Relaxed crystal structures

TaS2 (P-3m1), relaxed in vdW-DF-cx:
{"group": "P-3m1", "cell": {"a": 3.326, "c": 5.868}, "sites": [["Ta", "1a", 0, 0, 0], ["S", "2d", "1/3", "2/3", 0.2637]]}

TaNbS (P4/nmm), relaxed in vdW-DF-cx:
{"group": "P4/nmm", "origin": 2, "cell": {"a": 3.312, "c": 9.033}, "sites": [["Ta", "2c", 0.25, 0.25, 0.0862], ["Nb", "2c", 0.25, 0.25, 0.7211], ["S", "2c", 0.25, 0.25, 0.3816]]}

PbTa2S4 (R-3m), relaxed in vdW-DF-cx:
{"group": "R-3m", "cell": {"a": 3.325, "c": 44.246}, "sites": [["Pb", "3a", 0, 0, 0], ["Ta", "6c", 0, 0, 0.4341], ["S", "6c", 0, 0, 0.0654], ["S", "6c", 0, 0, 0.1354]]}

TiTa2S6 (P-31m), relaxed in vdW-DF-cx:
{"group": "P-31m", "cell": {"a": 5.787, "c": 5.791}, "sites": [["Ti", "1a", 0, 0, 0], ["Ta", "2c", "1/3", "2/3", 0], ["S", "6k", 0.3301, 0, 0.2603]]}

Sn2TaS2 (R-3m), relaxed in vdW-DF-cx:
{"group": "R-3m", "cell": {"a": 3.317, "c": 68.275}, "sites": [["Sn", "6c", 0, 0, 0.3524], ["Sn", "6c", 0, 0, 0.0611], ["Ta", "6c", 0, 0, 0.4572], ["S", "6c", 0, 0, 0.1009], ["S", "6c", 0, 0, 0.1464]]}

Sn2TaS2 (R-3m), relaxed in vdW-DF-cx:
{"group": "R-3m", "cell": {"a": 3.278, "c": 71.045}, "sites": [["Sn", "6c", 0, 0, 0.021], ["Sn", "6c", 0, 0, 0.0645], ["Ta", "6c", 0, 0, 0.4584], ["S", "6c", 0, 0, 0.1029], ["S", "6c", 0, 0, 0.1471]]}

SnTaS2 (R-3m), relaxed in vdW-DF-cx:
{"group": "R-3m", "cell": {"a": 3.311, "c": 51.703}, "sites": [["Sn", "6c", 0, 0, 0.6947], ["Ta", "6c", 0, 0, 0.4432], ["S", "6c", 0, 0, 0.7464], ["S", "6c", 0, 0, 0.8065]]}

Hg2TaS2 (R-3m), relaxed in vdW-DF-cx:
{"group": "R-3m", "cell": {"a": 3.283, "c": 68.654}, "sites": [["Hg", "6c", 0, 0, 0.3527], ["Hg", "6c", 0, 0, 0.058], ["Ta", "6c", 0, 0, 0.4568], ["S", "6c", 0, 0, 0.1005], ["S", "6c", 0, 0, 0.1462]]}

Pb2TaS2 (R-3m), relaxed in vdW-DF-cx:
{"group": "R-3m", "cell": {"a": 3.361, "c": 70.507}, "sites": [["Pb", "6c", 0, 0, 0.3531], ["Pb", "6c", 0, 0, 0.0629], ["Ta", "6c", 0, 0, 0.4587], ["S", "6c", 0, 0, 0.1035], ["S", "6c", 0, 0, 0.147]]}

Pb2Ta3S6 (R3m), relaxed in vdW-DF-cx:
{"group": "R3m", "cell": {"a": 3.324, "c": 71.099}, "sites": [["Pb", "3a", 0, 0, 0.0628], ["Pb", "3a", 0, 0, 0.9373], ["Ta", "3a", 0, 0, 0.3334], ["Ta", "3a", 0, 0, 0.4589], ["Ta", "3a", 0, 0, 0.5412], ["S", "3a", 0, 0, 0.0219], ["S", "3a", 0, 0, 0.9782], ["S", "3a", 0, 0, 0.1036], ["S", "3a", 0, 0, 0.8966], ["S", "3a", 0, 0, 0.1472], ["S", "3a", 0, 0, 0.853]]}

InTaS2 (P63/mmc), relaxed in vdW-DF-cx:
{"group": "P6_3/mmc", "cell": {"a": 3.278, "c": 17.597}, "sites": [["In", "2a", 0, 0, 0], ["Ta", "2c", "1/3", "2/3", 0.25], ["S", "4e", 0, 0, 0.1607]]}

In2TaS2 (R-3m), relaxed in vdW-DF-cx:
{"group": "R-3m", "cell": {"a": 3.294, "c": 68.939}, "sites": [["In", "6c", 0, 0, 0.3535], ["In", "6c", 0, 0, 0.0613], ["Ta", "6c", 0, 0, 0.4572], ["S", "6c", 0, 0, 0.1011], ["S", "6c", 0, 0, 0.1463]]}

Pb2Ta3S6 (P-3m1), relaxed in vdW-DF-cx:
{"group": "P-3m1", "cell": {"a": 3.329, "c": 23.785}, "sites": [["Ta", "1a", 0, 0, 0], ["Ta", "2c", 0, 0, 0.3772], ["Pb", "2d", "1/3", "2/3", 0.1917], ["S", "2d", "1/3", "2/3", 0.0657], ["S", "2d", "1/3", "2/3", 0.3115], ["S", "2d", "1/3", "2/3", 0.4416]]}

Pb2Ta3S6 (R3m), relaxed in LDA:
{"group": "R3m", "cell": {"a": 3.293, "c": 70.036}, "sites": [["Pb", "3a", 0, 0, 0.0628], ["Pb", "3a", 0, 0, 0.9369], ["Ta", "3a", 0, 0, 0.3332], ["Ta", "3a", 0, 0, 0.459], ["Ta", "3a", 0, 0, 0.5407], ["S", "3a", 0, 0, 0.0218], ["S", "3a", 0, 0, 0.9779], ["S", "3a", 0, 0, 0.1036], ["S", "3a", 0, 0, 0.8961], ["S", "3a", 0, 0, 0.1475], ["S", "3a", 0, 0, 0.8523]]}
